Relaxed structures from a DFT study of a free-standing 0.47 nm diameter [110] nanowire of NiAl (Pm-3m); 6 atoms per repeat

They can include metastable forms, forms that only their symmetry keeps from distorting, and reference structures, such as a clean host or a free molecule. Many lattices were held, and may come from another functional.

A wire (3 Al and 3 Ni atoms), relaxed in PBEsol:
6
Lattice="4.0469 0 0 0 15.5 0 0 -7.75 13.4234" pbc="T F F"
Al 2.023 3.138 4.781
Ni 0 3.366 5.993
Ni 2.023 5.072 6.143
Al 0 5.254 7.37
Al 2.023 3.201 7.456
Ni 0 3.219 8.527

A wire (3 Al and 3 Ni atoms), relaxed in r2SCAN:
6
Lattice="4.0469 0 0 0 15.5 0 0 -7.75 13.4234" pbc="T F F"
Al 2.023 3.128 4.784
Ni 0 3.366 5.979
Ni 2.023 5.09 6.118
Al 0 5.233 7.387
Al 2.023 3.243 7.468
Ni 0 3.189 8.533

A wire (3 Al and 3 Ni atoms, net moment 0.6 μB), relaxed in r2SCAN:
6
Lattice="4.0469 0 0 0 15.5 0 0 -7.75 13.4234" pbc="T F F"
Al 2.023 3.129 4.784
Ni 0 3.364 5.984
Ni 2.023 5.093 6.116
Al 0 5.232 7.385
Al 2.023 3.241 7.465
Ni 0 3.191 8.536
